Relaxed structures from a DFT study of Ta((CH3)3CN) adsorbed on Si-terminated TaSi2(10-12)

They can include metastable forms and reference structures, such as a clean host or a free molecule. Learned potentials proposed many of the starting structures, and made any amorphous part.

A slab (C4H9NSi60Ta28), relaxed in rev-vdW-DF2 with the first 45 atoms held:
102
Lattice="14.3049 0 0 -4.6427 10.6756 0 0 0 25" pbc="T T F"
Si 10.787 1.638 6
Si 6.519 2.264 6.038
Si -0.298 5.197 6
Si 9.74 5.822 6.038
Si 2.923 8.755 6
Si -1.344 9.381 6.038
Si 13.721 0.529 6.488
Si 2.636 4.087 6.488
Si 5.857 7.646 6.488
Ta 8.317 0.564 6.88
Si 4.068 1.101 6.86
Ta 11.538 4.123 6.88
Si 7.289 4.66 6.86
Ta 0.454 7.681 6.88
Si 10.509 8.218 6.86
Ta 0.257 3.004 7.31
Ta 3.478 6.563 7.31
Ta 6.698 10.121 7.31
Ta 1.67 0.107 7.74
Ta 4.891 3.665 7.74
Ta 8.112 7.224 7.74
Si 9.069 3.049 7.759
Si -2.015 6.607 7.759
Si 1.205 10.166 7.759
Si 12.182 1.921 8.132
Si 1.098 5.48 8.132
Si 4.319 9.038 8.132
Si 6.761 2.045 8.581
Si 2.493 2.671 8.62
Si 9.981 5.604 8.581
Si 5.714 6.229 8.62
Si -1.103 9.162 8.581
Si 8.935 9.788 8.62
Si 9.695 0.936 9.069
Si -1.389 4.494 9.069
Si 1.831 8.053 9.069
Si 0.042 1.508 9.442
Si 3.263 5.067 9.442
Si 6.483 8.625 9.442
Ta 4.291 0.971 9.461
Ta 7.512 4.53 9.461
Ta 10.733 8.088 9.461
Ta 10.536 3.411 9.891
Ta -0.548 6.97 9.891
Ta 2.672 10.528 9.891
Ta 11.943 0.515 10.315
Si 5.047 3.442 10.304
Ta 0.868 4.095 10.349
Si 8.263 6.995 10.31
Ta 4.084 7.601 10.296
Si -2.827 10.553 10.308
Si 8.177 2.334 10.711
Si 11.395 5.884 10.703
Si 0.294 9.432 10.718
Si 2.725 2.444 11.199
Si 12.779 3.091 11.188
Si 5.938 6.009 11.233
Si 1.696 6.665 11.165
Si 9.14 9.567 11.248
Si 4.93 10.208 11.182
Si 5.661 1.37 11.693
Si 8.865 4.918 11.727
Si -2.193 8.478 11.718
Si 2.491 8.982 11.949
Ta 0.28 1.399 12.034
Ta 3.531 4.967 12.017
Ta 6.723 8.519 12.032
Si 10.386 1.921 12.205
Si -0.674 5.469 12.229
Ta 3.305 0.243 12.403
Ta 6.537 3.79 12.385
Ta 9.77 7.348 12.377
Ta 7.902 0.869 12.832
Ta 11.125 4.471 12.854
Ta 0.111 8.069 12.945
Si 12.196 0.265 12.957
Si 1.221 3.677 12.992
Si 4.325 7.43 12.987
Si 4.112 2.69 13.234
Si 7.33 6.23 13.24
Si -3.719 9.783 13.233
Si 1.584 5.946 13.483
Si 12.703 2.605 13.589
Si 8.854 3.296 13.619
Si -2.239 6.871 13.587
Si 5.007 9.778 13.636
Si 0.853 10.586 13.714
Ta 2.606 8.951 14.414
N 1.399 7.214 14.699
H 1.216 4.847 16.166
H -0.839 6.329 16.169
C 1.218 7.021 16.181
H 2.846 5.567 16.283
H -0.678 8.096 16.284
H 1.641 9.164 16.53
C 1.799 5.67 16.609
C -0.241 7.14 16.611
H 3.131 8.068 16.553
C 2.045 8.158 16.813
H 1.759 5.562 17.703
H -0.319 7.07 17.707
H 2.02 8.149 17.912

A slab (C4H9NSi60Ta28), relaxed in rev-vdW-DF2 with the first 45 atoms held:
102
Lattice="14.3049 0 0 -4.6427 10.6756 0 0 0 25" pbc="T T F"
Si 10.787 1.638 6
Si 6.519 2.264 6.038
Si -0.298 5.197 6
Si 9.74 5.822 6.038
Si 2.923 8.755 6
Si -1.344 9.381 6.038
Si 13.721 0.529 6.488
Si 2.636 4.087 6.488
Si 5.857 7.646 6.488
Ta 8.317 0.564 6.88
Si 4.068 1.101 6.86
Ta 11.538 4.123 6.88
Si 7.289 4.66 6.86
Ta 0.454 7.681 6.88
Si 10.509 8.218 6.86
Ta 0.257 3.004 7.31
Ta 3.478 6.563 7.31
Ta 6.698 10.121 7.31
Ta 1.67 0.107 7.74
Ta 4.891 3.665 7.74
Ta 8.112 7.224 7.74
Si 9.069 3.049 7.759
Si -2.015 6.607 7.759
Si 1.205 10.166 7.759
Si 12.182 1.921 8.132
Si 1.098 5.48 8.132
Si 4.319 9.038 8.132
Si 6.761 2.045 8.581
Si 2.493 2.671 8.62
Si 9.981 5.604 8.581
Si 5.714 6.229 8.62
Si -1.103 9.162 8.581
Si 8.935 9.788 8.62
Si 9.695 0.936 9.069
Si -1.389 4.494 9.069
Si 1.831 8.053 9.069
Si 0.042 1.508 9.442
Si 3.263 5.067 9.442
Si 6.483 8.625 9.442
Ta 4.291 0.971 9.461
Ta 7.512 4.53 9.461
Ta 10.733 8.088 9.461
Ta 10.536 3.411 9.891
Ta -0.548 6.97 9.891
Ta 2.672 10.528 9.891
Ta 11.956 0.477 10.294
Si 5.026 3.436 10.299
Ta 0.857 4.08 10.316
Si 8.27 7.001 10.307
Ta 4.085 7.652 10.327
Si -2.813 10.559 10.306
Si 8.153 2.316 10.707
Si 11.386 5.89 10.728
Si 0.318 9.438 10.703
Si 2.706 2.459 11.245
Si 12.789 3.077 11.185
Si 5.927 6.038 11.233
Si 1.694 6.649 11.176
Si 9.168 9.563 11.232
Si 4.901 10.175 11.174
Si 5.659 1.363 11.721
Si 8.881 4.904 11.717
Si -2.221 8.479 11.716
Si 10.343 1.865 11.913
Ta 0.296 1.398 12.019
Ta 3.515 4.973 12.026
Ta 6.748 8.536 12.014
Si -0.697 5.477 12.207
Si 2.539 9.04 12.241
Ta 3.33 0.228 12.382
Ta 6.478 3.83 12.393
Ta 9.753 7.35 12.388
Ta 0.034 8.029 12.847
Ta 7.976 0.927 12.89
Ta 11.105 4.396 12.943
Si 12.214 0.331 12.961
Si 1.163 3.836 12.951
Si 4.352 7.42 12.971
Si 4.128 2.67 13.245
Si 7.33 6.274 13.234
Si -3.747 9.79 13.24
Si 12.906 2.64 13.617
Si 1.678 6.214 13.588
Si -2.238 6.876 13.608
Si 5.065 9.832 13.615
Si 1.001 10.429 13.614
Si 8.518 3.344 13.744
Ta 10.468 1.733 14.37
N 9.926 3.813 14.726
C 9.96 4.044 16.215
H 12.037 4.716 16.187
H 8.351 5.495 16.208
H 10.836 6.03 16.2
H 9.482 1.91 16.549
H 11.29 2.307 16.521
H 7.801 3.822 16.472
C 11.063 5.029 16.593
C 8.601 4.544 16.703
C 10.269 2.658 16.818
H 11.144 5.096 17.689
H 8.62 4.708 17.791
H 10.291 2.664 17.918

A slab (C4H9NSi60Ta28), relaxed in rev-vdW-DF2 with the first 45 atoms held:
102
Lattice="14.3049 0 0 -4.6427 10.6756 0 0 0 25" pbc="T T F"
Si 10.787 1.638 6
Si 6.519 2.264 6.038
Si -0.298 5.197 6
Si 9.74 5.822 6.038
Si 2.923 8.755 6
Si -1.344 9.381 6.038
Si 13.721 0.529 6.488
Si 2.636 4.087 6.488
Si 5.857 7.646 6.488
Ta 8.317 0.564 6.88
Si 4.068 1.101 6.86
Ta 11.538 4.123 6.88
Si 7.289 4.66 6.86
Ta 0.454 7.681 6.88
Si 10.509 8.218 6.86
Ta 0.257 3.004 7.31
Ta 3.478 6.563 7.31
Ta 6.698 10.121 7.31
Ta 1.67 0.107 7.74
Ta 4.891 3.665 7.74
Ta 8.112 7.224 7.74
Si 9.069 3.049 7.759
Si -2.015 6.607 7.759
Si 1.205 10.166 7.759
Si 12.182 1.921 8.132
Si 1.098 5.48 8.132
Si 4.319 9.038 8.132
Si 6.761 2.045 8.581
Si 2.493 2.671 8.62
Si 9.981 5.604 8.581
Si 5.714 6.229 8.62
Si -1.103 9.162 8.581
Si 8.935 9.788 8.62
Si 9.695 0.936 9.069
Si -1.389 4.494 9.069
Si 1.831 8.053 9.069
Si 0.042 1.508 9.442
Si 3.263 5.067 9.442
Si 6.483 8.625 9.442
Ta 4.291 0.971 9.461
Ta 7.512 4.53 9.461
Ta 10.733 8.088 9.461
Ta 10.536 3.411 9.891
Ta -0.548 6.97 9.891
Ta 2.672 10.528 9.891
Ta 11.932 0.509 10.288
Ta 0.863 4.063 10.322
Si 8.268 6.998 10.312
Ta 4.081 7.629 10.29
Si -2.83 10.55 10.296
Si 5.073 3.472 10.36
Si 8.186 2.312 10.702
Si 11.395 5.876 10.68
Si 0.328 9.418 10.694
Si 2.766 2.46 11.104
Si 12.783 3.044 11.149
Si 1.699 6.612 11.172
Si 4.898 10.205 11.179
Si 5.897 6.018 11.25
Si 9.137 9.584 11.263
Si 5.677 1.401 11.605
Si 8.892 4.889 11.707
Si -2.215 8.457 11.706
Ta 3.465 4.919 12.037
Ta 6.715 8.544 12.027
Ta 0.348 1.401 12.057
Si -0.764 5.509 12.146
Si 10.412 1.887 12.174
Si 2.525 9.048 12.202
Ta 3.317 0.187 12.347
Ta 9.783 7.343 12.366
Ta 6.583 3.841 12.514
Ta 11.143 4.458 12.817
Ta 0.041 7.981 12.818
Si 12.269 0.298 12.931
Ta 7.881 0.915 12.875
Si 4.288 7.373 12.92
Si 0.981 3.931 12.998
Si 7.459 6.315 13.15
Si -3.7 9.729 13.258
Si 2.677 2.38 13.543
Si 12.889 2.753 13.576
Si 8.983 3.24 13.625
Si 1.714 6.236 13.601
Si -2.214 6.864 13.638
Si 4.882 9.743 13.578
Si 0.953 10.184 13.769
Ta 5.119 1.989 14.037
N 5.774 3.816 14.391
H 5.008 6.228 15.452
H 3.722 5.016 15.693
C 5.748 4.217 15.813
H 7.461 5.573 15.807
C 4.722 5.334 16.026
H 4.327 2.572 16.177
H 7.878 3.881 16.169
C 7.12 4.663 16.325
H 6.078 2.156 16.522
C 5.308 2.949 16.574
H 4.674 5.605 17.092
H 7.059 4.883 17.402
H 5.11 3.134 17.641

A slab (C4H9NSi60Ta28), relaxed in rev-vdW-DF2 with the first 45 atoms held:
102
Lattice="14.3049 0 0 -4.6427 10.6756 0 0 0 25" pbc="T T F"
Si 10.787 1.638 6
Si 6.519 2.264 6.038
Si -0.298 5.197 6
Si 9.74 5.822 6.038
Si 2.923 8.755 6
Si -1.344 9.381 6.038
Si 13.721 0.529 6.488
Si 2.636 4.087 6.488
Si 5.857 7.646 6.488
Ta 8.317 0.564 6.88
Si 4.068 1.101 6.86
Ta 11.538 4.123 6.88
Si 7.289 4.66 6.86
Ta 0.454 7.681 6.88
Si 10.509 8.218 6.86
Ta 0.257 3.004 7.31
Ta 3.478 6.563 7.31
Ta 6.698 10.121 7.31
Ta 1.67 0.107 7.74
Ta 4.891 3.665 7.74
Ta 8.112 7.224 7.74
Si 9.069 3.049 7.759
Si -2.015 6.607 7.759
Si 1.205 10.166 7.759
Si 12.182 1.921 8.132
Si 1.098 5.48 8.132
Si 4.319 9.038 8.132
Si 6.761 2.045 8.581
Si 2.493 2.671 8.62
Si 9.981 5.604 8.581
Si 5.714 6.229 8.62
Si -1.103 9.162 8.581
Si 8.935 9.788 8.62
Si 9.695 0.936 9.069
Si -1.389 4.494 9.069
Si 1.831 8.053 9.069
Si 0.042 1.508 9.442
Si 3.263 5.067 9.442
Si 6.483 8.625 9.442
Ta 4.291 0.971 9.461
Ta 7.512 4.53 9.461
Ta 10.733 8.088 9.461
Ta 10.536 3.411 9.891
Ta -0.548 6.97 9.891
Ta 2.672 10.528 9.891
Ta 11.956 0.478 10.294
Si 5.027 3.436 10.299
Ta 0.857 4.08 10.316
Si 8.271 7.001 10.307
Ta 4.084 7.652 10.327
Si -2.813 10.56 10.306
Si 8.153 2.316 10.707
Si 11.386 5.89 10.728
Si 0.318 9.438 10.703
Si 2.706 2.459 11.245
Si 12.789 3.077 11.186
Si 5.927 6.038 11.233
Si 1.694 6.649 11.176
Si 9.168 9.563 11.232
Si 4.901 10.175 11.174
Si 5.659 1.363 11.721
Si 8.881 4.904 11.716
Si -2.221 8.479 11.716
Si 10.344 1.865 11.914
Ta 0.295 1.398 12.019
Ta 3.515 4.973 12.026
Ta 6.749 8.536 12.014
Si -0.697 5.478 12.207
Si 2.539 9.04 12.241
Ta 3.33 0.228 12.382
Ta 6.478 3.83 12.393
Ta 9.754 7.35 12.388
Ta 0.034 8.029 12.847
Ta 7.976 0.927 12.89
Ta 11.105 4.396 12.943
Si 12.213 0.33 12.962
Si 1.164 3.835 12.951
Si 4.353 7.421 12.97
Si 4.128 2.67 13.244
Si 7.33 6.274 13.235
Si -3.747 9.791 13.241
Si 12.905 2.639 13.618
Si 1.677 6.213 13.587
Si -2.238 6.877 13.608
Si 5.068 9.833 13.615
Si 1.001 10.43 13.613
Si 8.518 3.344 13.744
Ta 10.467 1.734 14.371
N 9.925 3.815 14.726
C 9.959 4.047 16.215
H 12.039 4.705 16.186
H 8.361 5.51 16.216
H 10.846 6.026 16.193
H 9.47 1.916 16.549
H 11.28 2.303 16.524
H 7.797 3.84 16.471
C 11.066 5.026 16.591
C 8.603 4.555 16.705
C 10.26 2.66 16.82
H 11.147 5.098 17.686
H 8.623 4.713 17.794
H 10.281 2.667 17.92

A slab (C4H9NSi60Ta28), relaxed in rev-vdW-DF2 with the first 45 atoms held:
102
Lattice="14.3049 0 0 -4.6427 10.6756 0 0 0 25" pbc="T T F"
Si 10.787 1.638 6
Si 6.519 2.264 6.038
Si -0.298 5.197 6
Si 9.74 5.822 6.038
Si 2.923 8.755 6
Si -1.344 9.381 6.038
Si 13.721 0.529 6.488
Si 2.636 4.087 6.488
Si 5.857 7.646 6.488
Ta 8.317 0.564 6.88
Si 4.068 1.101 6.86
Ta 11.538 4.123 6.88
Si 7.289 4.66 6.86
Ta 0.454 7.681 6.88
Si 10.509 8.218 6.86
Ta 0.257 3.004 7.31
Ta 3.478 6.563 7.31
Ta 6.698 10.121 7.31
Ta 1.67 0.107 7.74
Ta 4.891 3.665 7.74
Ta 8.112 7.224 7.74
Si 9.069 3.049 7.759
Si -2.015 6.607 7.759
Si 1.205 10.166 7.759
Si 12.182 1.921 8.132
Si 1.098 5.48 8.132
Si 4.319 9.038 8.132
Si 6.761 2.045 8.581
Si 2.493 2.671 8.62
Si 9.981 5.604 8.581
Si 5.714 6.229 8.62
Si -1.103 9.162 8.581
Si 8.935 9.788 8.62
Si 9.695 0.936 9.069
Si -1.389 4.494 9.069
Si 1.831 8.053 9.069
Si 0.042 1.508 9.442
Si 3.263 5.067 9.442
Si 6.483 8.625 9.442
Ta 4.291 0.971 9.461
Ta 7.512 4.53 9.461
Ta 10.733 8.088 9.461
Ta 10.536 3.411 9.891
Ta -0.548 6.97 9.891
Ta 2.672 10.528 9.891
Ta 11.954 0.494 10.277
Si 5.036 3.438 10.311
Ta 0.86 4.077 10.314
Si 8.267 7 10.308
Ta 4.088 7.658 10.34
Si -2.818 10.558 10.316
Si 8.158 2.318 10.701
Si 11.399 5.887 10.711
Si 0.32 9.44 10.704
Si 12.785 3.097 11.197
Si 1.692 6.655 11.185
Si 9.153 9.565 11.231
Si 4.917 10.186 11.165
Si 2.695 2.457 11.258
Si 5.913 6.016 11.255
Si 5.665 1.356 11.716
Si 8.883 4.917 11.711
Si -2.22 8.478 11.727
Ta 0.274 1.408 12.04
Si 10.363 1.88 11.967
Ta 3.506 4.973 12.036
Ta 6.738 8.524 12.014
Si -0.699 5.478 12.217
Si 2.528 9.036 12.239
Ta 3.336 0.231 12.384
Ta 6.537 3.793 12.393
Ta 9.758 7.348 12.384
Ta 11.118 4.434 12.843
Ta 0.041 8.033 12.847
Si 12.167 0.262 12.915
Ta 7.989 0.939 12.859
Si 1.127 3.835 12.953
Si 4.347 7.424 12.985
Si 4.148 2.679 13.229
Si 7.373 6.232 13.221
Si -3.75 9.797 13.233
Si 12.762 2.584 13.641
Si 1.667 6.203 13.589
Si -2.236 6.854 13.624
Si 1.016 10.432 13.625
Si 8.726 3.372 13.734
Si 5.002 9.748 13.749
Ta 10.38 1.556 14.482
N 5.525 10.425 15.326
H 7.211 8.267 15.544
H 8.121 9.755 15.887
C 7.357 9.068 16.284
H 4.82 8.013 16.383
C 6.042 9.807 16.563
C 4.989 8.83 17.102
H 11.674 0.978 17.167
H 7.742 8.614 17.21
H 4.032 9.346 17.27
C 10.926 0.268 17.567
H 9.99 0.809 17.772
H 5.324 8.387 18.052
H 6.676 10.559 18.521
